Relaxed point defects in ZrSi (Cmcm)

Each is one defect in a periodic cell, named by the atoms that it adds and removes. Nearby atoms may have rearranged, and its site needn't be the most stable one. Unless it was free, the lattice is the bulk crystal's, which may come from another functional.

Ti in place of one Zr atom (Si24TiZr23), relaxed in r2SCAN:
48
Lattice="0 -9.9454 0 5.6522 4.9727 -7.5213 5.6522 -4.9727 7.5213" pbc="T T T"
Ti 5.652 -3.547 -6.581
Si 5.652 -0.837 -6.581
Zr 5.652 -6.419 -4.703
Si 3.811 -4.185 -4.73
Si 7.493 -4.185 -4.73
Zr 3.772 -1.451 -4.703
Zr 7.533 -1.451 -4.703
Si 5.652 0.761 -4.703
Si 3.77 -5.738 -2.827
Si 7.535 -5.738 -2.827
Zr 5.652 -3.524 -2.818
Si 5.652 -0.773 -2.816
Zr 3.762 1.445 -2.811
Zr 7.543 1.445 -2.811
Si 1.841 -9.158 -0.911
Si 5.652 -9.171 -0.936
Si 9.463 -9.158 -0.911
Zr 1.881 -6.424 -0.938
Zr 5.652 -6.418 -0.941
Zr 9.424 -6.424 -0.938
Si 3.766 -4.199 -0.941
Si 7.538 -4.199 -0.941
Zr 3.76 -1.442 -0.935
Zr 7.545 -1.442 -0.935
Zr 3.762 -8.499 0.94
Zr 7.542 -8.499 0.94
Si 3.767 -5.747 0.94
Si 7.538 -5.747 0.94
Zr 1.879 -3.529 0.94
Zr 5.652 -3.526 0.94
Zr 9.426 -3.529 0.94
Si 1.865 -0.762 0.94
Si 5.652 -0.772 0.94
Si 9.44 -0.762 0.94
Zr 3.76 -11.387 2.815
Zr 7.545 -11.387 2.815
Si 5.652 -9.171 2.817
Zr 5.652 -6.418 2.822
Si 3.766 -4.199 2.821
Si 7.538 -4.199 2.821
Si 5.652 -10.718 4.696
Zr 3.762 -8.5 4.692
Zr 7.543 -8.5 4.692
Si 3.77 -5.738 4.707
Si 7.535 -5.738 4.707
Zr 5.652 -3.524 4.698
Si 5.652 -9.185 6.584
Zr 5.652 -6.419 6.584
